Relaxed crystal structures

VReBe4 (F-43m), relaxed in r2SCAN:
{"group": "F-43m", "cell": {"a": 6.123}, "sites": [["V", "4a", 0, 0, 0], ["Re", "4c", 0.25, 0.25, 0.25], ["Be", "16e", 0.6244, 0.6244, 0.6244]]}

VIrBe4 (F-43m), relaxed in r2SCAN:
{"group": "F-43m", "cell": {"a": 6.131}, "sites": [["V", "4a", 0, 0, 0], ["Ir", "4c", 0.25, 0.25, 0.25], ["Be", "16e", 0.6255, 0.6255, 0.6255]]}

VIrBe4 (F-43m), relaxed in PBEsol:
{"group": "F-43m", "cell": {"a": 6.064}, "sites": [["V", "4a", 0, 0, 0], ["Ir", "4c", 0.25, 0.25, 0.25], ["Be", "16e", 0.6264, 0.6264, 0.6264]]}

MgVB4 (P6/mmm), relaxed in r2SCAN:
{"group": "P6/mmm", "cell": {"a": 2.993, "c": 6.73}, "sites": [["Mg", "1a", 0, 0, 0], ["V", "1b", 0, 0, 0.5], ["B", "4h", "1/3", "2/3", 0.2689]]}

MgVB4 (P6/mmm), relaxed in PBEsol:
{"group": "P6/mmm", "cell": {"a": 2.976, "c": 6.705}, "sites": [["Mg", "1a", 0, 0, 0], ["V", "1b", 0, 0, 0.5], ["B", "4h", "1/3", "2/3", 0.2721]]}

TaVSi4 (P2), relaxed in r2SCAN:
{"group": "P2", "cell": {"a": 4.651, "b": 12.888, "c": 4.672, "beta": 119.6}, "sites": [["Ta", "1a", 0, 0, 0], ["Ta", "1a", 0, 0.497, 0], ["Ta", "1c", 0.5, 0.6629, 0], ["V", "1b", 0, 0.3301, 0.5], ["V", "1b", 0, 0.8332, 0.5], ["V", "1c", 0.5, 0.1633, 0], ["Si", "2e", 0.1778, 0.668, 0.3446], ["Si", "2e", 0.1808, 0.1676, 0.3482], ["Si", "2e", 0.3354, 0.4926, 0.6545], ["Si", "2e", 0.3369, 0.9993, 0.6615], ["Si", "2e", 0.3436, 0.8325, 0.185], ["Si", "2e", 0.345, 0.3265, 0.177]]}

VIrBe4 (P63mc), relaxed in r2SCAN:
{"group": "P6_3mc", "cell": {"a": 4.334, "c": 7.072}, "sites": [["V", "2b", "1/3", "2/3", 0.0625], ["Ir", "2b", "1/3", "2/3", 0.4364], ["Be", "2a", 0, 0, 0.0022], ["Be", "6c", 0.831, 0.169, 0.2506]]}
